Relaxed surfaces of ScAuGe (P63mc)

Miller indices refer to the conventional cell with roughly a = 4.3 Å, c = 6.8 Å. A slab's termination, or an adsorbate's site, needn't be the most stable one. Unless it was free, the lattice is the bulk crystal's, which may come from another functional.

A (0001) slab (8 Au, 8 Ge and 8 Sc atoms), relaxed in r2SCAN with the first 10 atoms held:
24
Lattice="4.3236 0 0 0 7.4888 0 0 0 28.7286" pbc="T T F"
Au 0 2.496 12.255
Au 2.162 6.241 12.255
Ge 2.162 1.248 12.967
Ge 0 4.993 12.967
Sc 0 0 14.364
Sc 2.162 3.744 14.364
Au 2.162 1.248 15.712
Au 0 4.993 15.712
Ge 0 2.496 16.424
Ge 2.162 6.241 16.424
Sc 0 0.199 7.824
Ge 2.162 6.242 8.565
Au 0 5.046 9.063
Au 2.162 1.307 9.193
Ge 0 2.558 9.519
Sc 2.162 3.895 10.78
Sc 0 7.402 10.955
Sc 2.162 3.763 17.765
Sc 0 0.006 17.997
Au 0 2.557 19.185
Au 2.162 6.23 19.272
Ge 2.162 1.226 19.899
Ge 0 5.106 20.077
Sc 2.162 3.684 20.867

A (11-23) slab (14 Au, 14 Ge and 14 Sc atoms), relaxed in r2SCAN with the first 15 atoms held:
42
Lattice="7.4888 0 0 3.7444 9.4799 0 0 0 25.8037" pbc="T T F"
Ge 8.737 8.029 11.091
Sc 7.489 5.048 11.258
Au 1.248 2.03 11.392
Ge 6.241 2.55 11.879
Sc 3.744 9.048 12.047
Au 2.496 6.031 12.18
Ge 4.993 6.55 12.667
Sc 3.744 3.569 12.835
Au 4.993 0.551 12.969
Ge 2.496 1.071 13.456
Sc 7.489 7.569 13.623
Au 6.241 4.552 13.757
Ge 8.737 5.071 14.244
Sc 7.489 2.09 14.412
Au 4.993 8.552 14.545
Ge 5.231 1.66 7.687
Au 2.827 1.141 7.876
Sc 7.542 8.024 8.285
Ge 6.126 5.634 8.538
Au 8.655 5.383 8.673
Sc 7.509 2.516 8.865
Au 9.936 9.234 9.174
Ge 1.212 0.007 9.477
Sc 3.741 6.527 9.644
Au 5.083 3.578 9.741
Ge 2.581 3.987 10.237
Sc 3.807 1.118 10.491
Au 6.225 7.511 10.629
Ge 9.974 9.157 15.021
Sc 3.678 6.093 15.13
Au 2.48 3.08 15.324
Ge 5.05 3.605 15.909
Sc 3.595 0.616 16.094
Au 8.805 7.29 16.196
Ge 6.395 7.673 16.746
Au 6.319 1.662 16.873
Sc 7.781 4.707 16.89
Sc 3.957 8.611 17.373
Ge 1.282 1.961 17.537
Au 5.015 5.74 17.452
Sc 3.241 3.634 18.046
Ge 2.538 6.206 18.178

A (0001) slab (12 Au, 12 Ge and 12 Sc atoms), relaxed in r2SCAN with the first 15 atoms held:
36
Lattice="7.4888 0 0 3.7444 6.4855 0 0 0 28.7286" pbc="T T F"
Au 2.496 0 12.255
Au 6.241 2.162 12.255
Au 2.496 4.324 12.255
Ge 4.993 0 12.967
Ge 1.248 2.162 12.967
Ge 4.993 4.324 12.967
Sc 0 0 14.364
Sc 3.744 2.162 14.364
Sc 7.489 4.324 14.364
Au 4.993 0 15.712
Au 1.248 2.162 15.712
Au 4.993 4.324 15.712
Ge 2.496 0 16.424
Ge 6.241 2.162 16.424
Ge 2.496 4.324 16.424
Sc 0 0 8.026
Au 4.979 0 9.186
Au 1.255 2.173 9.186
Au 4.999 4.312 9.186
Ge 2.504 0 9.391
Ge 6.237 2.169 9.391
Ge 2.492 4.317 9.391
Sc 3.744 2.162 10.797
Sc 7.489 4.324 10.797
Sc 0 0 11.048
Sc 3.744 2.162 17.762
Sc 7.489 4.324 17.762
Sc 0 0 17.937
Au 2.547 0 19.217
Au 6.216 2.205 19.217
Au 2.471 4.28 19.217
Ge 5.111 0 20.039
Ge 1.189 2.059 20.039
Ge 4.933 4.426 20.039
Sc 3.744 2.162 20.879
Sc 7.489 4.324 20.879
